Relaxed structures from a DFT study of an O vacancy in amorphous In-Ga-Zn oxide (In:Ga:Zn = 2:3:1)

They can include metastable forms and reference structures, such as a clean host or a free molecule. Learned potentials proposed many of the starting structures, and made any amorphous part.

A periodic cell (Ga36In24O101Zn12, charge +2), relaxed in r2SCAN:
173
Lattice="13.1329 0 0 0 13.1329 0 0 0 13.1329" pbc="T T T"
O 3.831 1.917 0.347
O 9.589 3.84 0.257
Ga 10.014 2.004 0.437
In 7.469 3.707 0.541
O 12.507 9.127 0.49
Ga 5.073 9.503 0.457
Ga 3.986 12.466 0.549
In 7.529 7.194 0.575
O 0.297 13.111 0.643
O 10.308 11.495 0.736
Ga 7.129 0.061 0.909
O 11.818 5.345 0.911
O 3.651 5.082 0.971
Zn 2.878 6.876 0.978
O 0.635 3.218 1.109
In 12.677 7.238 1.094
In 8.277 10.368 1.087
O 8.255 1.555 1.186
Ga 12.869 1.597 1.282
O 4.981 11.134 1.342
O 6.604 8.959 1.418
O 2.011 10.597 1.449
Ga 10.05 4.995 1.727
O 9.277 6.736 1.679
O 3.904 8.47 1.663
O 5.811 3.219 1.878
O 11.082 1.509 1.961
O 3.326 0.05 2.119
Ga 4.416 1.67 2.084
O 1.103 6.247 2.149
O 6.179 6.393 2.157
O 7.629 11.924 2.267
Zn 13.075 4.531 2.436
In 1.295 12.348 2.405
O 5.974 0.689 2.456
O 8.332 4.272 2.522
Ga 10.926 11.353 2.454
Ga 2.919 9.669 2.717
In 4.636 4.744 2.802
Zn 5.466 8.045 2.931
O 9.584 10.03 2.936
O 12.636 11.016 2.926
O 0.632 1.12 3.042
Zn 9.916 8.071 3.051
In 7.301 2.309 3.195
O 11.912 7.95 3.157
O 11.111 4.801 3.308
In 5.654 11.809 3.26
O 3.587 2.671 3.427
O 1.57 8.73 3.62
Ga 10.512 1.163 3.708
In 7.62 5.916 3.654
Ga 1.791 2.284 3.806
Ga 1.752 6.866 3.762
O 10.191 12.463 3.792
O 3.474 6.264 3.86
Ga 12.956 9.424 3.865
O 4.15 10.327 3.874
O 0.935 3.858 3.998
O 9.036 2.094 4.227
Ga 8.816 11.157 4.307
Zn 11.873 6.438 4.402
O 8.79 7.428 4.447
O 5.877 4.974 4.45
O 1.836 11.842 4.492
O 7.03 10.767 4.63
O 5.763 7.985 4.836
O 11.501 2.119 4.964
O 6.188 2.412 5.016
In 10.128 3.839 4.965
O 4.711 12.68 4.97
O 0.595 6.349 5.075
Ga 3.477 11.356 5.381
In 4.461 1.479 5.528
O 8.321 4.808 5.499
O 2.238 1.591 5.583
Ga 1 4.656 5.634
In 4.683 6.307 5.609
O 12.56 9.678 5.595
Ga 6.04 9.585 5.696
Ga 1.385 13.051 5.8
O 11.038 5.671 5.92
Ga 6.736 3.898 6.012
O 9.686 10.893 5.977
Zn 9.272 6.54 6.099
In 11.73 11.333 6.327
O 12.809 0.071 6.427
O 2.589 4.408 6.529
O 4.374 10.089 6.463
Ga 11.775 2.113 6.765
O -0.001 3.529 6.877
Zn 8.919 9.436 6.873
O 5.649 5.059 6.989
O 2.543 12.202 7.027
O 3.47 7.157 7.052
O 10.42 3.462 7.205
Zn 1.916 2.722 7.337
O 7.023 9.469 7.25
O 7.457 2.678 7.421
O 9.429 7.784 7.516
O 4.658 1.387 7.645
Ga 3.61 8.885 7.592
In 11.882 5.086 7.779
O 0.516 6.269 7.96
O 1.851 9.235 8.022
O 11.418 1.239 8.316
Ga 8.907 3.472 8.262
In 2.599 5.653 8.279
Zn 1.481 11.069 8.304
O 12.596 11.421 8.356
O 8.293 5.178 8.54
Ga 6.197 1.897 8.591
Ga 12.874 0.166 8.653
O 1.291 1.364 8.653
Ga 0.744 7.946 8.702
In 6.244 5.527 8.9
In 3.441 0.255 8.978
Ga 9.005 6.827 9.032
Ga 6.575 9.043 8.984
O 4.722 8.881 9.09
O 2.433 3.708 9.238
O 10.783 5.97 9.233
O 5.867 3.52 9.449
O 7.157 7.355 9.441
O 12.468 8.643 9.631
O 4.281 5.756 9.68
O 6.994 0.687 9.839
O 4.706 11.881 9.834
O 9.258 2.726 9.91
O 2.038 12.071 9.87
O 1.932 7.061 9.973
Ga 1.076 2.708 10.096
Ga 4.135 3.654 10.053
O 7.523 10.178 10.129
Zn 12.14 10.584 10.085
O 12.516 3.482 10.185
Ga 11.419 7.285 10.333
O 4.184 1.711 10.4
O 12.454 0.228 10.48
In 11.138 1.864 10.474
O 9.689 7.9 10.461
In 3.86 7.833 10.669
Ga 8.032 1.769 10.907
Ga 3.46 11.031 10.92
Ga 8.937 9.437 11.09
O 2.566 9.451 11.142
O 10.34 10.7 11.12
In 6.371 11.814 11.057
Ga 1.092 6.482 11.502
O 12.375 6.443 11.632
O 1.536 1.92 11.658
O 0.017 10.988 11.719
In 0.958 12.978 11.768
O 9.522 1.03 11.863
O 4.277 3.927 11.868
O 1.307 4.73 11.915
O 5.083 10.146 11.882
Ga 5.039 1.83 12.043
O 6.806 2.491 12.071
Zn 9.659 12.277 12.079
In 12.397 4.228 12.323
O 2.83 12.069 12.357
O 4.53 7.201 12.479
O 7.803 11.925 12.644
O 11.703 2.265 12.661
Ga 4.946 5.43 12.707
O 6.8 5.475 12.725
O 5.561 0.1 12.776
O 8.582 8.878 12.805
In 1.292 9.707 12.802
Zn 11.566 10.499 12.781
O 1.489 7.551 12.944
In 2.418 3.378 13.052

A periodic cell (Ga36In24O101Zn12, charge +2), relaxed in HSE06:
173
Lattice="13.1329 0 0 0 13.1329 0 0 0 13.1329" pbc="T T T"
O 3.859 1.938 0.34
O 9.587 3.833 0.266
Ga 10.011 2.004 0.45
In 7.477 3.715 0.544
O 12.503 9.087 0.455
Ga 5.08 9.552 0.481
Ga 3.987 12.506 0.543
In 7.536 7.202 0.591
O 0.297 13.113 0.642
O 10.304 11.474 0.744
Ga 7.119 0.072 0.903
O 11.83 5.343 0.901
Zn 2.925 6.893 0.921
O 3.666 5.08 0.976
O 0.649 3.196 1.111
In 12.687 7.227 1.11
In 8.276 10.379 1.083
O 8.245 1.558 1.179
Ga 12.861 1.589 1.288
O 6.608 8.979 1.41
O 1.987 10.588 1.446
O 4.952 11.169 1.361
O 9.302 6.744 1.637
Ga 10.057 5.003 1.715
O 3.915 8.492 1.652
O 5.827 3.236 1.886
O 11.074 1.492 1.973
O 3.303 0.086 2.098
Ga 4.415 1.685 2.082
O 1.092 6.244 2.164
O 6.195 6.418 2.165
O 7.593 11.925 2.23
Zn 13.102 4.522 2.424
In 1.294 12.35 2.392
O 5.965 0.703 2.468
O 8.338 4.285 2.513
Ga 10.906 11.354 2.467
Ga 2.918 9.678 2.709
In 4.62 4.739 2.809
Zn 5.479 8.063 2.933
O 12.617 11.01 2.917
O 0.638 1.11 3.042
Zn 9.91 8.07 3.026
O 9.567 10.038 2.954
In 7.279 2.315 3.196
O 11.909 7.956 3.152
O 11.107 4.793 3.297
In 5.668 11.816 3.261
O 3.569 2.713 3.374
In 7.609 5.894 3.646
O 1.572 8.731 3.61
Ga 10.486 1.162 3.715
Ga 1.806 2.274 3.792
Ga 1.76 6.871 3.759
O 10.16 12.463 3.794
O 3.476 6.265 3.872
Ga 12.957 9.427 3.856
O 4.155 10.331 3.862
O 0.921 3.828 4.007
O 9.014 2.109 4.206
O 5.868 4.982 4.44
Zn 11.89 6.421 4.373
O 8.779 7.402 4.403
Ga 8.842 11.14 4.36
O 1.847 11.843 4.47
O 7.048 10.788 4.648
O 5.768 8.01 4.845
In 10.112 3.847 4.946
O 11.452 2.111 4.989
O 6.156 2.426 5.02
O 4.721 12.663 4.967
O 0.602 6.332 5.064
Ga 3.477 11.345 5.369
O 8.315 4.801 5.492
In 4.487 1.433 5.577
O 2.273 1.576 5.567
Ga 1.006 4.643 5.623
In 4.703 6.332 5.599
O 12.567 9.685 5.583
Ga 6.045 9.605 5.707
Ga 1.398 13.043 5.785
O 11.02 5.684 5.889
Ga 6.734 3.901 6.015
O 9.719 10.896 6.019
Zn 9.264 6.566 6.066
O 12.831 0.038 6.427
In 11.763 11.319 6.355
O 2.57 4.392 6.545
O 4.364 10.071 6.452
Ga 11.742 2.155 6.782
O 13.11 3.549 6.872
Zn 8.907 9.472 6.942
O 5.673 5.092 6.971
O 3.476 7.145 7.047
O 2.551 12.186 7
O 10.409 3.495 7.206
Zn 1.893 2.714 7.335
O 7.009 9.509 7.273
O 7.457 2.686 7.428
O 9.389 7.782 7.509
Ga 3.608 8.87 7.589
O 4.682 1.344 7.669
In 11.875 5.139 7.723
O 0.518 6.282 7.955
O 1.858 9.227 8.041
O 11.426 1.245 8.311
Ga 8.908 3.477 8.275
In 2.588 5.647 8.268
Zn 1.504 11.074 8.295
O 12.613 11.425 8.37
Ga 12.88 0.173 8.641
Ga 6.21 1.896 8.604
O 8.279 5.165 8.593
O 1.294 1.361 8.651
Ga 0.744 7.946 8.714
In 6.23 5.525 8.891
In 3.47 0.248 9.016
Ga 8.991 6.823 9.026
Ga 6.56 9.04 8.995
O 4.708 8.868 9.097
O 2.42 3.711 9.249
O 10.784 5.984 9.19
O 5.841 3.526 9.423
O 7.139 7.349 9.421
O 12.459 8.63 9.633
O 4.265 5.752 9.652
O 7.007 0.699 9.848
O 9.277 2.703 9.904
O 4.722 11.876 9.859
O 2.068 12.066 9.866
Ga 4.122 3.66 10.048
O 1.917 7.052 9.983
Ga 1.081 2.689 10.104
O 7.522 10.161 10.139
Zn 12.145 10.576 10.093
O 12.525 3.448 10.232
Ga 11.41 7.268 10.324
O 4.195 1.717 10.402
O 12.475 0.239 10.472
In 11.149 1.855 10.486
O 9.681 7.884 10.458
In 3.833 7.814 10.656
Ga 8.051 1.767 10.916
Ga 3.471 11.03 10.944
Ga 8.939 9.422 11.097
O 10.339 10.686 11.125
In 6.381 11.801 11.065
O 2.587 9.448 11.179
Ga 1.079 6.463 11.509
O 12.369 6.406 11.599
O 1.556 1.903 11.658
O 0.022 10.984 11.729
In 0.958 12.972 11.775
O 9.537 1.026 11.868
O 4.279 3.927 11.859
O 1.308 4.721 11.944
O 5.093 10.174 11.906
Ga 5.059 1.849 12.036
O 6.823 2.511 12.064
Zn 9.656 12.267 12.084
In 12.408 4.211 12.333
O 2.837 12.09 12.356
O 4.48 7.16 12.451
O 7.802 11.93 12.631
O 11.701 2.265 12.688
Ga 4.951 5.414 12.709
O 5.572 0.118 12.782
O 6.798 5.488 12.753
O 8.572 8.886 12.812
In 1.279 9.688 12.803
Zn 11.563 10.482 12.789
O 1.475 7.536 12.946
In 2.421 3.361 13.049

A periodic cell (Ga36In24O101Zn12, charge +2), relaxed in r2SCAN:
173
Lattice="13.1329 0 0 0 13.1329 0 0 0 13.1329" pbc="T T T"
O 9.565 3.852 0.191
O 3.81 1.819 0.274
Ga 9.964 2.015 0.393
In 7.429 3.697 0.481
Ga 3.934 12.473 0.492
In 7.521 7.166 0.603
O 12.39 9.099 0.564
Ga 5.092 9.477 0.56
O 0.252 0.018 0.742
O 10.291 11.467 0.719
Ga 7.112 0.01 0.876
O 11.847 5.279 0.896
Ga 12.741 1.683 1.03
O 3.611 5.012 0.963
Zn 2.9 6.856 0.965
O 8.244 1.516 1.149
In 8.281 10.332 1.077
In 12.66 7.222 1.179
O 4.995 11.165 1.282
O 6.63 8.94 1.506
O 2.009 10.549 1.482
O 0.915 2.899 1.571
O 9.326 6.742 1.649
Ga 10.034 4.978 1.721
O 3.905 8.446 1.712
O 5.81 3.182 1.833
O 11.07 1.552 1.917
Ga 4.414 1.651 2.015
O 3.297 0.037 2.082
O 1.051 6.215 2.214
O 6.182 6.365 2.163
O 7.674 11.893 2.324
O 5.964 0.637 2.361
Ga 10.947 11.286 2.422
In 1.296 12.314 2.406
O 8.318 4.266 2.456
Zn 13.027 4.514 2.462
In 4.617 4.701 2.784
Ga 2.914 9.651 2.786
O 9.585 9.987 2.895
Zn 5.447 7.989 2.991
O 12.635 10.977 2.966
In 7.302 2.273 3.139
Zn 9.935 8.043 3.085
In 5.635 11.782 3.243
O 3.541 2.712 3.272
O 11.089 4.822 3.315
O 11.934 8.013 3.36
Ga 1.72 2.375 3.484
O 0.777 0.825 3.612
Ga 10.52 1.147 3.663
In 7.605 5.866 3.671
O 1.591 8.702 3.711
Ga 1.744 6.83 3.812
O 10.235 12.438 3.765
O 3.464 6.222 3.862
O 4.224 10.262 3.88
O 0.873 3.868 4.035
Ga 13.033 9.483 4.016
O 9.033 2.067 4.173
Ga 8.732 11.177 4.162
O 5.863 4.918 4.434
O 1.869 11.638 4.411
Zn 11.889 6.414 4.492
O 8.805 7.357 4.457
O 6.989 10.718 4.606
O 11.494 2.11 4.919
O 6.163 2.35 4.942
O 5.745 7.899 4.883
O 4.694 12.668 4.921
In 10.165 3.787 4.999
O 0.613 6.341 5.164
Ga 1.311 0.061 5.365
Ga 3.465 11.361 5.39
In 4.425 1.461 5.51
O 8.327 4.726 5.479
O 2.332 1.661 5.624
In 4.637 6.207 5.643
Ga 1.038 4.625 5.669
Ga 5.986 9.544 5.667
O 12.847 10.051 5.762
O 9.635 10.842 5.846
Ga 6.73 3.809 5.971
O 11.055 5.594 5.984
Zn 9.276 6.452 6.111
O 12.801 0.126 6.246
In 11.531 11.577 6.247
O 4.352 10.083 6.474
O 2.636 4.458 6.556
Ga 11.912 1.97 6.71
Zn 8.891 9.372 6.763
O 0.036 3.484 6.881
O 2.375 12.183 6.867
O 5.659 4.951 6.972
O 3.483 7.147 7.078
O 10.473 3.332 7.226
O 7.015 9.429 7.205
Zn 1.032 10.742 7.193
Zn 1.973 2.708 7.304
O 7.449 2.578 7.365
O 9.434 7.753 7.48
O 4.676 1.274 7.614
Ga 3.606 8.877 7.618
In 11.92 4.975 7.853
O 0.524 6.239 8.136
O 1.852 9.238 8.063
Ga 8.898 3.393 8.183
O 11.57 1.102 8.285
In 2.629 5.662 8.346
O 12.523 11.418 8.252
O 8.321 5.114 8.475
Ga 6.198 1.783 8.564
O 1.285 1.405 8.66
Ga 13.068 0.027 8.786
In 3.295 0.212 8.822
Ga 0.826 7.934 8.839
In 6.267 5.414 8.884
Ga 6.592 8.963 8.926
Ga 9.008 6.781 8.992
O 4.746 8.835 9.083
O 10.779 5.941 9.244
O 2.386 3.704 9.26
O 7.168 7.277 9.392
O 5.926 3.386 9.467
O 4.327 5.555 9.643
O 12.494 8.671 9.648
O 6.956 0.575 9.835
O 9.206 2.636 9.845
O 1.722 12.267 9.821
O 4.469 11.811 9.859
Ga 4.147 3.603 9.996
Zn 12.201 10.615 10.036
Ga 1.056 2.704 10.093
O 12.453 3.473 10.107
O 2.059 7.102 10.09
O 7.446 10.136 10.111
O 4.088 1.654 10.328
In 11.091 1.802 10.289
Ga 11.413 7.321 10.269
O 9.674 7.901 10.409
O 12.356 0.184 10.543
Ga 2.98 11.198 10.731
Ga 7.989 1.686 10.877
In 3.946 8.174 10.86
Ga 8.88 9.412 11.057
O 10.277 10.681 11.092
In 6.181 11.648 11.079
O 2.405 9.545 11.165
Ga 1.151 6.484 11.567
O 12.394 6.477 11.563
O 1.383 1.964 11.726
O 9.546 1.029 11.845
O 4.24 3.828 11.843
O 13.065 10.981 11.77
In 0.84 13.01 11.839
Ga 4.994 1.76 11.943
O 5.137 9.803 11.911
O 6.779 2.406 12.06
In 12.206 4.375 12.112
O 1.196 4.727 12.077
Zn 9.611 12.258 12.067
O 2.697 12.07 12.366
O 4.307 7.061 12.496
Ga 4.883 5.349 12.641
O 5.502 0.011 12.662
O 11.744 2.376 12.692
O 6.737 5.476 12.7
Zn 11.435 10.361 12.706
O 7.746 11.871 12.654
O 8.532 8.842 12.776
In 1.189 9.711 12.884
O 1.423 7.57 13.033
In 2.4 3.339 13.082

A periodic cell (Ga36In24O101Zn12, charge +2), relaxed in HSE06:
173
Lattice="13.1329 0 0 0 13.1329 0 0 0 13.1329" pbc="T T T"
O 9.556 3.844 0.202
O 3.835 1.848 0.27
Ga 9.951 2.012 0.398
In 7.43 3.704 0.486
O 12.387 9.069 0.538
Ga 3.93 12.506 0.497
In 7.525 7.174 0.617
Ga 5.078 9.497 0.566
O 0.247 0.02 0.747
O 10.273 11.446 0.724
Ga 7.09 0.018 0.86
O 11.848 5.29 0.886
Zn 2.912 6.87 0.944
Ga 12.72 1.674 1.035
O 3.624 5.029 0.961
O 8.222 1.518 1.137
In 8.266 10.343 1.066
In 12.666 7.215 1.182
O 4.939 11.172 1.295
O 6.62 8.955 1.485
O 1.969 10.544 1.489
O 0.903 2.891 1.558
O 9.342 6.75 1.614
Ga 10.029 4.985 1.709
O 3.896 8.46 1.707
O 5.818 3.204 1.84
O 11.05 1.519 1.92
Ga 4.407 1.671 2.018
O 3.266 0.077 2.062
O 1.036 6.226 2.231
O 6.193 6.391 2.171
O 7.605 11.896 2.246
O 5.942 0.657 2.378
O 8.318 4.28 2.445
Ga 10.911 11.29 2.433
In 1.29 12.32 2.405
Zn 13.021 4.52 2.459
In 4.605 4.709 2.786
Ga 2.907 9.666 2.782
O 9.555 9.997 2.917
Zn 5.456 8.014 2.988
O 12.599 10.982 2.97
In 7.268 2.274 3.138
Zn 9.927 8.042 3.063
O 3.507 2.764 3.207
In 5.647 11.783 3.233
O 11.08 4.812 3.303
Ga 1.707 2.386 3.404
O 11.926 8.02 3.36
O 0.806 0.829 3.619
Ga 10.471 1.144 3.66
In 7.597 5.845 3.661
O 1.586 8.71 3.71
Ga 1.746 6.842 3.818
O 10.172 12.438 3.76
O 3.463 6.229 3.875
O 4.233 10.262 3.865
O 0.852 3.841 4.029
Ga 13.025 9.492 4.01
O 8.999 2.085 4.15
Ga 8.773 11.144 4.247
O 5.856 4.929 4.42
O 8.797 7.329 4.418
O 1.883 11.642 4.385
Zn 11.901 6.404 4.472
O 7.015 10.744 4.62
O 11.437 2.089 4.93
O 6.127 2.364 4.948
O 5.759 7.928 4.886
O 4.715 12.64 4.92
In 10.152 3.788 4.987
O 0.618 6.316 5.154
Ga 1.338 0.062 5.364
Ga 3.469 11.348 5.377
O 8.324 4.717 5.473
In 4.458 1.401 5.573
Ga 1.05 4.601 5.65
In 4.669 6.238 5.628
O 2.387 1.629 5.658
Ga 6.001 9.565 5.677
O 12.852 10.056 5.757
O 9.68 10.855 5.913
Ga 6.73 3.81 5.969
O 11.041 5.597 5.958
Zn 9.273 6.472 6.082
O 12.816 0.13 6.236
In 11.576 11.581 6.292
O 4.35 10.062 6.462
O 2.618 4.438 6.569
Ga 11.903 1.974 6.707
O 2.379 12.154 6.84
O 0.023 3.482 6.865
O 5.687 4.985 6.949
Zn 8.897 9.408 6.851
O 3.499 7.132 7.071
O 10.476 3.343 7.22
O 7.013 9.463 7.226
Zn 1.056 10.725 7.191
Zn 1.962 2.691 7.301
O 7.454 2.582 7.364
O 9.413 7.746 7.478
Ga 3.61 8.858 7.612
O 4.713 1.214 7.652
In 11.92 5.002 7.798
O 0.533 6.232 8.132
O 1.858 9.21 8.056
Ga 8.907 3.392 8.183
O 11.585 1.097 8.281
In 2.63 5.648 8.33
O 12.552 11.426 8.267
O 8.316 5.096 8.513
Ga 6.226 1.778 8.575
O 1.302 1.4 8.675
Ga 13.086 0.036 8.793
Ga 0.83 7.918 8.841
In 3.324 0.226 8.885
In 6.262 5.404 8.869
Ga 6.582 8.952 8.934
Ga 9.002 6.767 8.986
O 4.738 8.828 9.088
O 10.79 5.945 9.197
O 2.383 3.705 9.278
O 5.91 3.385 9.443
O 7.159 7.264 9.364
O 4.322 5.542 9.606
O 12.494 8.65 9.643
O 6.981 0.586 9.841
O 9.225 2.614 9.833
O 1.754 12.275 9.833
O 4.485 11.816 9.902
Ga 4.145 3.613 9.999
Zn 12.213 10.595 10.043
Ga 1.064 2.695 10.106
O 2.057 7.102 10.095
O 7.448 10.107 10.122
O 12.462 3.443 10.15
In 11.102 1.798 10.277
Ga 11.413 7.297 10.254
O 4.096 1.666 10.351
O 9.673 7.873 10.411
O 12.379 0.201 10.544
Ga 2.989 11.208 10.764
Ga 8.011 1.686 10.884
In 3.929 8.192 10.862
Ga 8.888 9.389 11.063
O 10.28 10.661 11.091
In 6.19 11.62 11.095
O 2.407 9.559 11.194
O 12.401 6.44 11.529
Ga 1.15 6.473 11.564
O 1.396 1.959 11.737
O 9.561 1.025 11.847
O 4.249 3.849 11.84
O 13.07 10.983 11.78
Ga 5.019 1.777 11.947
O 5.127 9.811 11.919
In 0.841 13.013 11.851
O 6.796 2.428 12.049
In 12.232 4.36 12.126
O 1.205 4.727 12.103
Zn 9.599 12.245 12.055
O 2.697 12.096 12.377
O 4.3 7.06 12.467
Ga 4.89 5.361 12.646
O 7.739 11.87 12.615
O 5.513 0.025 12.684
O 11.737 2.386 12.72
O 6.739 5.488 12.728
Zn 11.435 10.363 12.716
O 8.526 8.847 12.784
In 1.173 9.7 12.892
O 1.414 7.561 13.029
In 2.416 3.338 13.072

A periodic cell (Ga36In24O101Zn12, charge +2), relaxed in r2SCAN:
173
Lattice="13.1329 0 0 0 13.1329 0 0 0 13.1329" pbc="T T T"
O 9.565 3.857 0.224
O 12.536 8.899 0.228
O 3.894 2.019 0.308
Ga 9.975 2.03 0.437
Ga 5.106 9.276 0.354
Ga 4.009 12.307 0.49
O 0.304 0.07 0.641
In 7.428 3.72 0.57
In 7.575 7.176 0.562
O 10.351 11.415 0.757
Ga 7.15 0.046 0.894
O 11.828 5.27 0.925
Ga 12.78 1.724 0.958
O 3.649 5.176 1.028
In 8.286 10.343 1.065
O 8.254 1.544 1.189
Zn 2.704 6.843 1.211
In 12.441 7.25 1.336
O 2.034 10.569 1.331
O 4.876 10.937 1.334
O 6.64 8.915 1.412
O 0.896 2.966 1.513
O 9.31 6.713 1.656
O 3.909 8.371 1.671
Ga 10.033 4.957 1.766
O 11.114 1.522 1.909
O 5.828 3.202 1.916
O 3.313 0.024 1.974
Ga 4.407 1.638 2.034
O 6.173 6.348 2.146
O 1.023 6.316 2.198
O 7.597 11.889 2.223
In 1.31 12.357 2.267
O 5.954 0.647 2.425
O 8.332 4.242 2.522
Zn 13.03 4.485 2.463
Ga 10.938 11.26 2.499
Ga 3.025 9.707 2.613
In 4.578 4.691 2.841
O 12.69 11.032 2.824
Zn 5.479 8.004 2.932
O 9.544 10.008 2.961
Zn 9.839 8.037 3.137
In 7.269 2.261 3.221
O 11.751 7.845 3.202
In 5.645 11.753 3.215
O 3.539 2.724 3.264
O 11.094 4.73 3.324
O 0.873 0.773 3.629
O 1.667 8.793 3.622
Ga 10.523 1.141 3.661
Ga 1.784 2.354 3.709
In 7.572 5.851 3.667
Ga 1.692 6.939 3.836
O 10.197 12.437 3.777
O 3.389 6.227 3.898
O 4.212 10.265 3.877
O 0.888 3.878 4.046
O 9.024 2.031 4.201
Ga 0.391 10.04 4.178
Ga 8.806 11.152 4.324
O 1.741 11.471 4.327
O 5.829 4.94 4.472
Zn 11.827 6.454 4.49
O 8.684 7.377 4.491
O 7.019 10.773 4.633
O 5.731 7.954 4.842
O 4.588 12.66 4.846
O 11.49 2.093 4.929
O 6.126 2.363 5.037
In 10.136 3.772 5.005
O 0.562 6.383 5.142
Ga 3.431 11.291 5.349
Ga 1.29 0.005 5.382
O 8.294 4.717 5.501
In 4.446 1.383 5.637
O 2.331 1.671 5.6
In 4.632 6.288 5.623
Ga 0.988 4.682 5.67
Ga 6.016 9.566 5.676
O 12.691 9.932 5.736
Ga 6.681 3.857 6.021
O 11.007 5.597 5.968
O 9.657 10.905 6
Zn 9.229 6.459 6.113
O 12.813 0.135 6.294
In 11.634 11.498 6.432
O 4.373 10.097 6.477
O 2.583 4.449 6.565
Ga 11.902 1.965 6.719
O 2.385 12.199 6.712
O 0.002 3.502 6.864
Zn 8.91 9.404 6.857
O 5.619 5.036 7.002
O 3.479 7.184 7.087
O 10.442 3.331 7.227
O 7.014 9.444 7.23
Zn 1.927 2.719 7.288
O 7.403 2.653 7.455
O 9.458 7.76 7.479
Ga 3.634 8.908 7.641
O 4.649 1.337 7.74
In 11.873 4.987 7.833
O 0.477 6.262 7.983
O 1.865 9.251 8.036
Zn 1.396 11.091 7.99
Ga 8.896 3.443 8.22
O 11.617 1.164 8.342
In 2.588 5.682 8.294
O 12.544 11.475 8.37
O 8.32 5.171 8.485
O 1.342 1.558 8.736
Ga 6.156 1.923 8.668
Ga 0.754 7.949 8.695
Ga 13.117 0.133 8.869
In 6.273 5.542 8.881
Ga 9.029 6.827 9.006
Ga 6.589 9.04 8.975
In 3.341 0.377 9.112
O 4.739 8.925 9.143
O 10.785 5.964 9.259
O 2.453 3.848 9.373
O 7.196 7.358 9.415
O 5.872 3.564 9.513
O 12.495 8.69 9.612
O 1.702 12.286 9.601
O 4.331 5.856 9.67
O 4.644 11.964 9.825
O 6.985 0.693 9.903
O 9.249 2.708 9.888
O 1.912 7.032 9.986
O 12.452 3.541 10.124
O 7.547 10.211 10.088
Zn 12.176 10.625 10.098
Ga 1.082 2.859 10.182
Ga 4.157 3.782 10.155
Ga 11.431 7.351 10.277
In 11.14 1.849 10.355
O 9.705 7.951 10.405
O 4.184 1.81 10.467
O 12.408 0.231 10.619
In 3.849 7.771 10.682
Ga 8.059 1.777 10.946
O 2.61 9.47 11.045
Ga 3.652 10.927 10.954
In 6.432 11.866 10.993
Ga 8.961 9.476 11.067
O 10.378 10.717 11.133
Ga 1.092 6.43 11.539
O 12.363 6.485 11.581
O 1.482 1.954 11.715
O 0.059 10.979 11.761
In 0.987 12.963 11.773
O 9.581 1.06 11.878
O 4.158 4.212 11.916
O 5.177 10.234 11.884
O 1.13 4.667 12.014
Ga 5.077 1.746 12.062
O 6.805 2.475 12.095
In 12.125 4.416 12.14
Zn 9.738 12.289 12.121
O 2.894 12.117 12.197
O 4.893 7.454 12.448
O 7.857 11.958 12.612
O 11.728 2.404 12.667
O 6.808 5.472 12.73
In 1.319 9.583 12.719
O 5.567 0.037 12.784
Ga 4.957 5.609 12.824
O 1.823 7.513 12.79
O 8.598 8.88 12.768
Zn 11.6 10.421 12.803
In 2.414 3.424 13.098
